Relaxed point defects in ZnMoO4 (P2/c)

Each is one defect in a periodic cell, named by the atoms that it adds and removes. Nearby atoms may have rearranged, and its site needn't be the most stable one. Unless it was free, the lattice is the bulk crystal's, which may come from another functional.

O in place of one Mo atom (Mo15O65Zn16, charge -3, atomic moments summing to 0.9 μB), loosely relaxed in r2SCAN:
96
Lattice="9.3533 -5.7417 -0.0011 -9.3533 -5.7417 0.0011 0.0199 -5.7417 -9.7382" pbc="T T T"
O -3.337 -14.937 -9.451
O -3.277 -9.235 -9.452
O 1.26 -15.119 -9.439
O 1.351 -9.214 -9.428
O -3.482 -12.186 -9.284
O 5.817 -12.201 -9.283
O 1.151 -6.471 -9.261
O 1.413 -11.993 -9.191
Zn -4.618 -10.452 -8.598
Zn 4.681 -10.377 -8.563
Mo -2.324 -13.27 -8.496
O 2.355 -12.746 -8.524
Zn 0.034 -10.375 -8.481
Mo -2.316 -7.528 -8.547
Mo 2.356 -7.53 -8.523
Zn -0.022 -16.194 -8.445
O 3.293 -11.994 -7.856
O -5.791 -12.214 -7.784
O -1.105 -12.202 -7.761
O -1.157 -6.445 -7.759
O -1.363 -14.978 -7.591
O -5.901 -9.379 -7.606
O -1.303 -9.195 -7.593
O 3.363 -9.215 -7.617
O -3.367 -7.992 -7.028
O 1.317 -8.043 -7.038
O 5.986 -7.97 -7
O 5.771 -10.787 -6.86
O -3.474 -10.77 -6.838
O 1.105 -10.788 -6.811
O 1.126 -5.149 -6.824
O 1.217 -13.966 -6.711
Mo -7.054 -9.59 -6.286
Zn 0.036 -12.574 -6.082
Mo -2.32 -9.676 -6.063
Mo 2.333 -9.71 -6.11
Mo 6.966 -9.711 -6.07
Zn -4.742 -6.85 -6.141
Zn 0.094 -6.792 -6.06
Zn 4.577 -6.656 -6.044
O 3.526 -10.822 -5.396
O -5.852 -10.749 -5.313
O -1.134 -10.74 -5.298
O -1.183 -5.022 -5.323
O -5.983 -8.013 -5.185
O -1.316 -7.959 -5.177
O 3.36 -8.023 -5.226
O 8.009 -8.024 -5.17
O 1.287 -9.218 -4.656
O -3.343 -9.199 -4.566
O 5.966 -9.243 -4.564
O 1.127 -12.208 -4.393
O 5.842 -6.455 -4.41
O -3.525 -6.434 -4.414
O 1.419 -3.517 -4.389
O 1.152 -6.529 -4.349
Zn -4.77 -10.4 -3.729
Mo -7.072 -7.617 -3.677
Mo -2.329 -7.496 -3.652
Mo 7.023 -7.527 -3.653
Zn 0.102 -4.741 -3.662
Zn 4.592 -10.483 -3.642
Zn 0.112 -10.399 -3.578
Mo 2.412 -7.618 -3.629
O -5.811 -6.53 -2.956
O -1.148 -12.197 -2.897
O 3.275 -9.26 -2.918
O 3.567 -6.468 -2.913
O -1.134 -6.434 -2.89
O -1.318 -9.199 -2.741
O -1.272 -3.501 -2.741
O -5.947 -9.219 -2.65
O -3.344 -7.959 -2.127
O 1.323 -8.014 -2.122
O 6.037 -8.024 -2.137
O 1.334 -2.281 -2.081
O 1.193 -10.748 -1.993
O -3.477 -5.023 -1.98
O 5.827 -5 -2.008
O 1.168 -5.08 -1.91
Zn 0.118 -0.913 -1.264
Mo -2.341 -9.676 -1.243
Zn 0.087 -6.855 -1.158
Zn -4.755 -6.793 -1.245
Zn 4.656 -6.833 -1.223
Mo -2.272 -3.969 -1.236
Mo 2.361 -3.969 -1.196
Mo 2.395 -9.59 -1.02
O 3.476 -8.224 -0.596
O -1.186 -10.77 -0.467
O -5.786 -5.15 -0.481
O 3.588 -5.047 -0.494
O -1.078 -5.044 -0.445
O -1.294 -7.993 -0.277
O 3.376 -2.302 -0.269
O -1.294 -2.227 -0.307

O in place of one Mo atom (Mo15O65Zn16, charge -5, atomic moments summing to 0.9 μB), loosely relaxed in r2SCAN:
96
Lattice="9.3533 -5.7417 -0.0011 -9.3533 -5.7417 0.0011 0.0199 -5.7417 -9.7382" pbc="T T T"
O 1.213 -11.475 -9.681
O 1.248 -15.101 -9.455
O -3.341 -9.204 -9.451
O -3.331 -14.948 -9.436
O 1.241 -9.073 -9.359
O -3.497 -12.214 -9.304
O 5.876 -12.222 -9.298
O 1.133 -6.414 -9.237
Zn -4.609 -10.504 -8.632
Mo -2.311 -13.277 -8.508
O 3.077 -12.699 -8.484
Zn 0.044 -10.489 -8.498
Zn 4.673 -10.339 -8.538
Mo -2.298 -7.557 -8.546
Mo 2.34 -7.5 -8.52
Zn -0.017 -16.187 -8.448
O -5.772 -12.209 -7.775
O -1.09 -12.218 -7.767
O -1.14 -6.465 -7.75
O -1.318 -14.943 -7.591
O 3.795 -11.939 -7.641
O -5.844 -9.432 -7.603
O -1.277 -9.258 -7.614
O 3.352 -9.183 -7.604
O -3.309 -8.04 -7.007
O 1.329 -8.021 -7.008
O 6 -7.961 -7.004
O -3.451 -10.81 -6.852
O 1.312 -13.903 -6.784
O 1.18 -10.858 -6.807
O 5.87 -10.732 -6.834
O 1.13 -5.107 -6.822
Mo -7.025 -9.558 -6.303
Zn 0.107 -12.589 -6.063
Mo -2.311 -9.71 -6.075
Mo 2.342 -9.711 -6.104
Mo 6.996 -9.65 -6.052
Zn 0.091 -6.781 -6.068
Zn -4.688 -6.947 -6.034
Zn 4.542 -6.633 -6.024
O -5.863 -10.761 -5.3
O -1.106 -10.762 -5.307
O 3.541 -10.765 -5.342
O -1.161 -5.015 -5.318
O -1.301 -7.984 -5.172
O 3.367 -8.023 -5.198
O 8.023 -7.976 -5.157
O -5.954 -8.088 -5.126
O 1.259 -9.232 -4.671
O -3.337 -9.243 -4.578
O 5.965 -9.212 -4.561
O 1.372 -3.492 -4.465
O 1.139 -6.562 -4.383
O -3.504 -6.466 -4.426
O 5.826 -6.431 -4.43
O 1.141 -12.275 -4.334
Zn -4.875 -10.349 -3.674
Zn 0.018 -4.668 -3.748
Zn 0.13 -10.455 -3.605
Zn 4.561 -10.5 -3.635
Mo -7.075 -7.729 -3.586
Mo 2.379 -7.629 -3.625
Mo -2.304 -7.53 -3.648
Mo 6.99 -7.491 -3.641
O -5.808 -6.568 -2.955
O -1.175 -12.164 -2.884
O 3.221 -9.296 -2.925
O -1.149 -6.46 -2.876
O 3.529 -6.488 -2.89
O -1.347 -3.462 -2.766
O -1.318 -9.221 -2.748
O -6.055 -9.262 -2.582
O 1.125 -4.985 -2.208
O -3.354 -7.983 -2.131
O 1.287 -8.049 -2.138
O 5.972 -7.939 -2.145
O 1.16 -10.785 -1.99
O -3.577 -4.994 -2.028
O 5.823 -4.987 -2.013
O 1.269 -2.32 -2.026
Zn -4.804 -6.881 -1.253
Mo -2.377 -3.93 -1.271
Mo -2.346 -9.681 -1.245
Zn 0.093 -0.926 -1.242
Zn 0.156 -6.836 -1.087
Zn 4.541 -6.78 -1.131
Mo 2.378 -9.634 -1.033
Mo 2.144 -4.141 -1.041
O 3.5 -8.313 -0.64
O -1.195 -10.775 -0.459
O -5.827 -5.214 -0.482
O -1.295 -5.036 -0.496
O 3.618 -5.019 -0.492
O -1.302 -7.997 -0.295
O -1.306 -2.24 -0.322
O 3.324 -2.339 -0.232

Zn in place of one O atom (Mo16O63Zn17, charge +2), loosely relaxed in r2SCAN:
96
Lattice="9.3533 -5.7417 -0.0011 -9.3533 -5.7417 0.0011 0.0199 -5.7417 -9.7382" pbc="T T T"
O -3.32 -14.925 -9.458
O -3.351 -9.219 -9.432
O 1.344 -9.233 -9.446
O 1.2 -12.333 -9.313
O -3.487 -12.192 -9.298
O 5.827 -12.19 -9.282
O 1.132 -6.457 -9.262
Mo -2.352 -13.256 -8.481
Mo 2.495 -13.23 -8.464
Zn -4.651 -10.407 -8.477
Zn 0.004 -10.374 -8.494
Zn 4.711 -10.365 -8.518
Mo -2.394 -7.574 -8.52
Mo 2.353 -7.529 -8.513
Zn 9.213 -10.753 -8.362
O -5.817 -12.19 -7.766
O -1.117 -12.196 -7.786
O 3.615 -12.102 -7.732
O -1.183 -6.542 -7.685
O -1.284 -14.967 -7.615
O -1.343 -9.251 -7.574
O -6.018 -9.186 -7.648
O 3.373 -9.2 -7.594
O 1.356 -13.729 -7.036
O -3.403 -8.054 -7.016
O 1.325 -8.017 -7.013
O 6.013 -7.978 -7.009
O 1.173 -10.781 -6.855
O -3.538 -10.82 -6.831
O 5.856 -10.745 -6.844
O 1.157 -5.025 -6.841
Zn 0.032 -12.541 -6.085
Mo -7.04 -9.668 -6.081
Mo -2.34 -9.744 -6.07
Mo 2.354 -9.695 -6.086
Mo 7.053 -9.695 -6.073
Zn 4.66 -6.784 -6.067
Zn 0.001 -6.908 -6.04
Zn -4.636 -6.819 -6.048
O -5.83 -10.741 -5.356
O -1.143 -10.81 -5.324
O 3.547 -10.757 -5.327
O -1.126 -5.05 -5.34
O -1.33 -8.053 -5.155
O -5.993 -7.982 -5.154
O 3.339 -7.975 -5.176
O 8.049 -7.997 -5.174
O -8.041 -9.176 -4.594
O -3.361 -9.231 -4.565
O 1.329 -9.202 -4.567
O 6.026 -9.209 -4.575
O 1.165 -12.156 -4.386
O -3.526 -6.453 -4.4
O 1.133 -6.412 -4.41
O 5.824 -6.446 -4.398
Zn 4.75 -10.452 -3.688
Zn -4.703 -10.401 -3.676
Mo -2.337 -7.549 -3.662
Mo 2.318 -7.498 -3.676
Mo 7.022 -7.515 -3.656
Zn 0.005 -4.615 -3.686
Zn 0.021 -10.422 -3.645
Mo -6.992 -7.489 -3.636
O -1.143 -12.186 -2.884
O -5.809 -6.41 -2.865
O -1.163 -6.44 -2.941
O 3.517 -6.443 -2.906
O 3.431 -9.196 -2.782
O -5.983 -9.195 -2.726
O -1.32 -9.235 -2.726
O -1.315 -3.471 -2.726
O -3.345 -8.029 -2.127
O 1.323 -7.993 -2.129
O 6.002 -8.009 -2.139
O 1.334 -2.247 -2.141
O 5.796 -5.063 -1.982
O -3.524 -5.033 -1.952
O 1.153 -4.997 -2.003
O 1.183 -10.745 -1.937
Mo -2.395 -9.707 -1.256
Mo 2.493 -9.723 -1.305
Zn -0.01 -6.546 -1.312
Zn -4.664 -6.841 -1.215
Zn 4.68 -6.796 -1.249
Mo -2.337 -3.938 -1.223
Mo 2.359 -3.94 -1.215
Zn -0.005 -1.097 -1.219
O 3.528 -5.044 -0.462
O -1.149 -10.73 -0.449
O -5.829 -5.044 -0.371
O -1.132 -5.005 -0.45
O 3.355 -8.067 -0.282
O -1.25 -7.972 -0.325
O -1.341 -2.263 -0.276
O 3.354 -2.267 -0.291
Zn 0.404 -8.859 -0.085

Zn in place of one O atom (Mo16O63Zn17, charge +4), loosely relaxed in r2SCAN:
96
Lattice="9.3533 -5.7417 -0.0011 -9.3533 -5.7417 0.0011 0.0199 -5.7417 -9.7382" pbc="T T T"
O -3.337 -14.969 -9.435
O 1.342 -14.99 -9.412
O -3.317 -9.241 -9.445
O 1.335 -9.221 -9.443
O 1.149 -12.189 -9.295
O 5.837 -12.234 -9.276
O -3.478 -12.228 -9.232
O 1.159 -6.376 -9.208
Zn -0.095 -16.218 -8.727
Mo -2.245 -13.305 -8.552
Mo 2.333 -13.281 -8.615
Zn -4.561 -10.519 -8.567
Zn 4.635 -10.41 -8.605
Zn -0.019 -10.351 -8.527
Mo -2.314 -7.547 -8.521
Mo 2.363 -7.502 -8.517
O 3.52 -12.269 -7.794
O -1.108 -6.453 -7.763
O -5.799 -12.192 -7.741
O -1.099 -12.245 -7.734
O -1.259 -15.029 -7.64
O -5.928 -9.361 -7.628
O -1.311 -9.212 -7.554
O 3.386 -9.211 -7.607
O 1.443 -13.816 -6.973
O 6.055 -8.109 -6.987
O -3.353 -8.043 -7.002
O 1.345 -7.989 -7.028
O 5.748 -10.84 -6.928
O 1.168 -10.748 -6.879
O -3.482 -10.842 -6.825
Zn 0.028 -14.846 -6.179
Zn -4.571 -6.709 -6.16
Mo -2.368 -9.701 -6.062
Mo 2.386 -9.695 -6.093
Mo 6.772 -9.703 -6.088
Zn -0.072 -7.023 -6.095
Zn 4.723 -6.87 -6.082
Zn 0 -12.187 -6.034
Mo -6.463 -9.369 -5.913
O -1.143 -4.938 -5.454
O -5.685 -10.813 -5.337
O 3.53 -10.812 -5.34
O -1.128 -10.716 -5.257
O -1.273 -13.719 -5.175
O 3.368 -8.032 -5.174
O -5.746 -7.971 -5.103
O -1.382 -8.021 -5.116
O 1.373 -3.72 -4.798
O 5.936 -9.287 -4.57
O -3.401 -9.24 -4.559
O 1.33 -9.224 -4.594
O 1.263 -12.387 -4.483
O 1.127 -6.459 -4.511
O 5.861 -6.525 -4.399
O -3.548 -6.406 -4.4
Mo 2.306 -7.524 -3.687
Zn -4.637 -10.513 -3.59
Zn 4.611 -10.465 -3.592
Zn -0.02 -10.255 -3.589
Mo -2.401 -7.522 -3.63
Mo 7.095 -7.523 -3.607
Zn -0.076 -4.841 -3.648
Mo -7.009 -7.547 -3.447
O -1.102 -12.145 -2.915
O -1.18 -6.454 -2.899
O 3.507 -6.459 -2.927
O -6.073 -9.22 -2.789
O -5.856 -6.403 -2.823
O -1.313 -3.499 -2.776
O -1.391 -9.187 -2.711
O 3.342 -9.219 -2.725
O 1.294 -8.01 -2.178
O -3.419 -8.023 -2.121
O 6.057 -8.012 -2.125
O 1.248 -2.224 -2.086
O 1.133 -10.787 -1.988
O -3.528 -5.054 -1.952
O 5.764 -5.085 -1.954
O 1.13 -5.021 -1.997
Zn 4.691 -6.871 -1.252
Mo -2.421 -9.713 -1.243
Mo 2.344 -9.728 -1.231
Zn -0.014 -6.819 -1.248
Mo -2.328 -3.976 -1.222
Mo 2.301 -3.988 -1.181
Zn -0.066 -1.021 -1.166
Zn -4.655 -6.823 -1.146
O -1.216 -10.827 -0.556
O -5.826 -5.058 -0.472
O -1.134 -5.055 -0.465
O 3.494 -5.08 -0.486
O -1.298 -8.03 -0.297
O 3.339 -8.023 -0.336
O -1.299 -2.293 -0.272
O 3.326 -2.272 -0.313

Zn in place of one O atom (Mo16O63Zn17, charge +3, atomic moments summing to 0.9 μB), loosely relaxed in r2SCAN:
96
Lattice="9.3533 -5.7417 -0.0011 -9.3533 -5.7417 0.0011 0.0199 -5.7417 -9.7382" pbc="T T T"
O -3.331 -9.243 -9.456
O 1.334 -14.97 -9.419
O 6.029 -9.253 -9.438
O 1.345 -9.188 -9.429
O -3.5 -12.258 -9.251
O 1.141 -12.163 -9.296
O 5.84 -12.237 -9.283
O 1.152 -6.362 -9.204
Zn -0.078 -16.193 -8.716
Mo -2.252 -13.312 -8.563
Mo 2.318 -13.259 -8.597
Zn -4.574 -10.532 -8.587
Zn 4.647 -10.432 -8.574
Zn -0.007 -10.329 -8.548
Mo -2.313 -7.55 -8.522
Mo 2.346 -7.5 -8.515
O 3.532 -12.253 -7.797
O -1.134 -12.224 -7.755
O -1.113 -6.451 -7.769
O -5.811 -12.186 -7.732
O -5.951 -9.325 -7.69
O -1.232 -15.011 -7.619
O -1.326 -9.217 -7.572
O 3.39 -9.206 -7.595
O 1.38 -13.722 -6.992
O 6.058 -8.127 -6.984
O -3.358 -8.04 -7.005
O 1.333 -7.973 -7.015
O 5.774 -10.865 -6.898
O 1.154 -10.729 -6.88
O -3.504 -10.838 -6.839
Zn 0.121 -14.907 -6.121
Zn -0.009 -12.219 -6.071
Mo -2.381 -9.704 -6.073
Mo 2.38 -9.691 -6.092
Mo 6.807 -9.713 -6.095
Zn -0.076 -6.962 -6.076
Zn 4.723 -6.877 -6.084
Zn -4.625 -6.77 -6.121
Mo -6.477 -9.499 -5.978
O -1.074 -4.948 -5.465
O -5.694 -10.887 -5.261
O 3.528 -10.811 -5.348
O -1.148 -10.727 -5.282
O -1.252 -13.738 -5.177
O 3.372 -8.039 -5.171
O -5.872 -7.976 -5.125
O -1.369 -8.026 -5.128
O -7.953 -9.275 -4.603
O 5.968 -9.319 -4.57
O -3.403 -9.238 -4.569
O 1.329 -9.21 -4.592
O 1.149 -6.43 -4.5
O 1.177 -12.235 -4.431
O 5.878 -6.552 -4.416
O -3.536 -6.426 -4.404
Mo 2.312 -7.523 -3.684
Zn -4.658 -10.472 -3.573
Zn 4.596 -10.505 -3.599
Zn -0.007 -10.297 -3.615
Mo -7.092 -7.55 -3.55
Mo -2.375 -7.525 -3.634
Mo 7.102 -7.54 -3.614
Zn 0.005 -4.782 -3.62
O -1.113 -12.154 -2.906
O -5.862 -6.467 -2.883
O 3.516 -6.483 -2.903
O -1.163 -6.446 -2.915
O -1.313 -3.508 -2.771
O -6.031 -9.217 -2.71
O -1.374 -9.202 -2.728
O 3.346 -9.231 -2.73
O 1.291 -8.011 -2.188
O -3.39 -8.029 -2.12
O 6.051 -8.025 -2.131
O 1.253 -2.242 -2.106
O 1.13 -10.774 -1.974
O -3.535 -5.068 -1.959
O 5.782 -5.095 -1.969
O 1.147 -5.031 -1.959
Mo -2.407 -9.723 -1.253
Zn 0.001 -6.8 -1.253
Mo 2.347 -9.716 -1.23
Zn 4.688 -6.883 -1.238
Zn -4.691 -6.844 -1.203
Mo -2.342 -3.983 -1.229
Mo 2.34 -3.977 -1.181
Zn -0.04 -1.038 -1.173
O -1.2 -10.825 -0.552
O -5.832 -5.065 -0.484
O -1.147 -5.054 -0.469
O 3.514 -5.076 -0.459
O -1.291 -8.027 -0.304
O 3.316 -8.013 -0.343
O -1.301 -2.293 -0.278
O 3.328 -2.26 -0.295

Zn in place of one O atom (Mo16O63Zn17, charge +1, atomic moments summing to 0.9 μB), loosely relaxed in r2SCAN:
96
Lattice="9.3533 -5.7417 -0.0011 -9.3533 -5.7417 0.0011 0.0199 -5.7417 -9.7382" pbc="T T T"
O -3.325 -14.92 -9.445
O -3.35 -9.217 -9.432
O 1.341 -9.233 -9.445
O 1.198 -12.333 -9.315
O -3.483 -12.194 -9.297
O 5.829 -12.184 -9.27
O 1.134 -6.459 -9.267
Mo -2.355 -13.268 -8.48
Mo 2.487 -13.245 -8.472
Zn -4.654 -10.412 -8.482
Zn 0.004 -10.378 -8.494
Zn 4.713 -10.372 -8.522
Mo -2.386 -7.572 -8.518
Mo 2.354 -7.528 -8.513
Zn 9.227 -10.74 -8.364
O -5.811 -12.184 -7.764
O -1.119 -12.202 -7.783
O 3.608 -12.116 -7.731
O -6.018 -9.19 -7.652
O -1.175 -6.531 -7.689
O -1.3 -14.967 -7.599
O -1.334 -9.243 -7.572
O 3.376 -9.202 -7.593
O 1.35 -13.739 -7.039
O -3.4 -8.047 -7.014
O 1.321 -8.02 -7.017
O 6.006 -7.972 -7.002
O 1.171 -10.785 -6.861
O -3.534 -10.808 -6.836
O 5.845 -10.747 -6.837
O 1.162 -5.038 -6.824
Zn 0.029 -12.548 -6.086
Mo -7.035 -9.667 -6.075
Mo -2.337 -9.734 -6.068
Mo 2.351 -9.694 -6.089
Mo 7.045 -9.695 -6.068
Zn 4.655 -6.776 -6.065
Zn 0.005 -6.898 -6.042
Zn -4.636 -6.816 -6.046
O -5.816 -10.747 -5.353
O -1.141 -10.809 -5.326
O 3.541 -10.761 -5.332
O -1.129 -5.046 -5.333
O -5.989 -7.984 -5.151
O -1.333 -8.042 -5.158
O 3.341 -7.982 -5.181
O 8.047 -8 -5.171
O -8.043 -9.176 -4.586
O -3.359 -9.225 -4.569
O 1.321 -9.202 -4.581
O 6.019 -9.206 -4.568
O 1.16 -12.158 -4.396
O -3.527 -6.442 -4.4
O 1.135 -6.417 -4.408
O 5.825 -6.444 -4.399
Zn -4.697 -10.399 -3.666
Zn 4.738 -10.446 -3.682
Mo -2.341 -7.544 -3.656
Mo 2.329 -7.503 -3.672
Mo 7.018 -7.518 -3.654
Zn 0.01 -4.629 -3.68
Zn 0.014 -10.416 -3.647
Mo -6.998 -7.49 -3.637
O -1.143 -12.186 -2.891
O -5.81 -6.407 -2.876
O -1.162 -6.432 -2.931
O 3.523 -6.431 -2.914
O 3.434 -9.189 -2.8
O -5.987 -9.189 -2.724
O -1.316 -9.218 -2.73
O -1.31 -3.474 -2.724
O -3.362 -8.023 -2.14
O 1.326 -7.998 -2.137
O 6.003 -8.013 -2.135
O 1.331 -2.244 -2.138
O 1.176 -10.746 -1.959
O 5.781 -5.068 -1.97
O -3.517 -5.032 -1.953
O 1.153 -5 -2
Mo -2.389 -9.695 -1.253
Mo 2.489 -9.731 -1.314
Zn -0.006 -6.557 -1.309
Zn -4.674 -6.829 -1.214
Zn 4.687 -6.787 -1.248
Mo -2.334 -3.937 -1.221
Mo 2.359 -3.936 -1.212
Zn -0.012 -1.083 -1.218
O -1.147 -10.758 -0.47
O 3.526 -5.045 -0.458
O -5.802 -5.052 -0.383
O -1.13 -5.007 -0.444
O 3.36 -8.061 -0.288
O -1.243 -7.981 -0.317
O -1.337 -2.269 -0.277
O 3.356 -2.272 -0.292
Zn 0.405 -8.891 -0.078

Zn in place of one Mo atom (Mo15O64Zn17, charge -4), loosely relaxed in r2SCAN:
96
Lattice="9.3533 -5.7417 -0.0011 -9.3533 -5.7417 0.0011 0.0199 -5.7417 -9.7382" pbc="T T T"
O 1.223 -15.112 -9.466
O -3.321 -9.216 -9.465
O 0.983 -12.007 -9.378
O 5.952 -9.297 -9.407
O 1.341 -9.165 -9.435
O 5.914 -12.26 -9.326
O -3.538 -12.214 -9.285
O 1.157 -6.444 -9.271
Zn -4.603 -10.46 -8.58
Zn 0.082 -10.518 -8.567
Mo -2.265 -7.572 -8.554
Zn -0.039 -16.202 -8.463
Mo -2.376 -13.313 -8.489
Zn 2.358 -12.962 -8.521
Zn 4.633 -10.517 -8.478
Mo 2.357 -7.518 -8.523
O -5.797 -12.185 -7.773
O -1.102 -6.472 -7.76
O -1.2 -12.259 -7.72
O 3.733 -12.006 -7.667
O -1.318 -14.956 -7.577
O -5.864 -9.368 -7.578
O -1.238 -9.297 -7.638
O 3.373 -9.165 -7.61
O -3.255 -8.059 -7.022
O 1.326 -8.009 -7.028
O 5.956 -8.013 -6.974
O 1.392 -13.816 -6.883
O -3.461 -10.804 -6.84
O 1.172 -10.81 -6.805
O 5.936 -10.782 -6.803
O 1.14 -5.076 -6.827
Mo -7.022 -9.589 -6.236
Zn -4.684 -6.896 -6.168
Zn 0.104 -12.589 -6.117
Mo -2.273 -9.716 -6.097
Mo 2.374 -9.708 -6.117
Zn 0.068 -6.792 -6.057
Mo 7.034 -9.679 -6.037
Zn 4.607 -6.687 -6.049
O -1.087 -10.77 -5.309
O -5.848 -10.733 -5.309
O 3.554 -10.704 -5.282
O -1.119 -5.016 -5.28
O -1.302 -13.707 -5.155
O -1.28 -8.014 -5.164
O 3.363 -7.983 -5.193
O -5.924 -8.03 -5.123
O -3.314 -9.251 -4.587
O 1.306 -9.19 -4.648
O -7.97 -9.194 -4.497
O 5.999 -9.205 -4.545
O -3.506 -6.499 -4.452
O 1.171 -12.185 -4.4
O 1.135 -6.476 -4.375
O 5.839 -6.427 -4.417
Zn -4.761 -10.376 -3.694
Mo -7.019 -7.572 -3.666
Mo -2.33 -7.553 -3.653
Mo 7.023 -7.496 -3.653
Zn 0.085 -4.658 -3.688
Zn 0.102 -10.375 -3.611
Zn 4.609 -10.399 -3.618
Mo 2.359 -7.573 -3.638
O -1.147 -12.17 -2.888
O -5.795 -6.476 -2.93
O -1.154 -6.5 -2.855
O 3.523 -6.445 -2.906
O 3.309 -9.194 -2.808
O -1.305 -3.464 -2.761
O -1.346 -9.251 -2.718
O -5.966 -9.191 -2.657
O 1.263 -8.03 -2.182
O 5.994 -7.967 -2.151
O -3.379 -8.014 -2.143
O 1.33 -2.241 -2.113
O 1.187 -10.733 -1.996
O -3.54 -5.016 -2.025
O 1.14 -4.963 -2.025
O 5.78 -5.028 -1.997
Mo -2.339 -3.938 -1.269
Zn 0.085 -0.946 -1.257
Mo -2.386 -9.716 -1.208
Zn -4.727 -6.791 -1.248
Zn 4.588 -6.848 -1.188
Mo 2.321 -3.967 -1.189
Mo 2.362 -9.59 -1.069
Zn 0.024 -6.895 -1.137
O -1.199 -10.805 -0.466
O -5.801 -5.077 -0.478
O 3.522 -5.069 -0.5
O -1.242 -5.043 -0.504
O 3.3 -8.075 -0.422
O -1.405 -8.058 -0.284
O -1.263 -2.274 -0.333
O 3.368 -2.268 -0.279

Zn in place of one Mo atom (Mo15O64Zn17, charge -3, atomic moments summing to 0.9 μB), loosely relaxed in r2SCAN:
96
Lattice="9.3533 -5.7417 -0.0011 -9.3533 -5.7417 0.0011 0.0199 -5.7417 -9.7382" pbc="T T T"
O 1.228 -15.097 -9.475
O -3.322 -9.215 -9.465
O 0.983 -12.045 -9.37
O 5.963 -9.282 -9.411
O 1.34 -9.192 -9.436
O 5.897 -12.252 -9.315
O -3.534 -12.207 -9.284
O 1.16 -6.455 -9.273
Zn -4.608 -10.454 -8.575
Zn 0.06 -10.502 -8.561
Mo -2.27 -7.564 -8.551
Zn -0.032 -16.195 -8.468
Mo -2.371 -13.305 -8.493
Zn 2.359 -13.026 -8.523
Zn 4.654 -10.5 -8.483
Mo 2.356 -7.527 -8.522
O -5.801 -12.197 -7.771
O -1.106 -6.465 -7.761
O -1.184 -12.251 -7.73
O 3.731 -12.044 -7.674
O -1.317 -14.956 -7.577
O -5.869 -9.356 -7.57
O -1.249 -9.282 -7.634
O 3.374 -9.191 -7.608
O -3.265 -8.053 -7.019
O 1.328 -8.013 -7.021
O 5.963 -8.01 -6.985
O 1.409 -13.785 -6.92
O -3.468 -10.804 -6.838
O 1.181 -10.808 -6.823
O 5.915 -10.775 -6.808
O 1.143 -5.068 -6.83
Mo -7.012 -9.607 -6.217
Zn 0.098 -12.606 -6.115
Mo -2.281 -9.716 -6.096
Mo 2.36 -9.7 -6.104
Zn -4.657 -6.893 -6.129
Zn 0.058 -6.79 -6.061
Zn 4.622 -6.711 -6.055
Mo 7.036 -9.682 -6.041
O -1.089 -10.77 -5.316
O -5.846 -10.738 -5.311
O 3.555 -10.722 -5.306
O -1.122 -5.019 -5.285
O -1.307 -13.714 -5.159
O -1.283 -8.012 -5.161
O 3.363 -7.986 -5.184
O -5.929 -8.023 -5.124
O -3.317 -9.244 -4.587
O 1.311 -9.196 -4.628
O -7.987 -9.182 -4.525
O 6 -9.205 -4.549
O 1.17 -12.177 -4.403
O -3.506 -6.487 -4.443
O 1.139 -6.464 -4.38
O 5.837 -6.428 -4.414
Zn -4.74 -10.385 -3.694
Mo -7.018 -7.554 -3.668
Mo -2.33 -7.549 -3.653
Mo 7.023 -7.499 -3.654
Zn 0.081 -4.648 -3.681
Zn 0.081 -10.385 -3.613
Zn 4.613 -10.39 -3.625
Mo 2.356 -7.554 -3.637
O -1.144 -12.171 -2.892
O -5.798 -6.465 -2.926
O -1.153 -6.487 -2.863
O 3.523 -6.436 -2.902
O 3.327 -9.183 -2.78
O -1.306 -3.464 -2.756
O -5.969 -9.197 -2.676
O -1.342 -9.244 -2.718
O 1.268 -8.024 -2.182
O -3.376 -8.012 -2.144
O 6 -7.974 -2.148
O 1.331 -2.244 -2.122
O 1.186 -10.739 -1.995
O -3.537 -5.02 -2.019
O 1.139 -4.98 -2
O 5.782 -5.028 -1.989
Mo -2.342 -3.942 -1.265
Zn 0.07 -0.971 -1.25
Mo -2.379 -9.716 -1.209
Zn -0.003 -6.892 -1.175
Zn 4.595 -6.865 -1.192
Zn -4.718 -6.791 -1.245
Mo 2.335 -3.958 -1.202
Mo 2.352 -9.609 -1.089
O -1.192 -10.805 -0.467
O -5.804 -5.07 -0.475
O 3.512 -5.068 -0.482
O -1.222 -5.035 -0.498
O 3.284 -8.044 -0.386
O -1.395 -8.053 -0.286
O -1.27 -2.27 -0.322
O 3.365 -2.272 -0.285
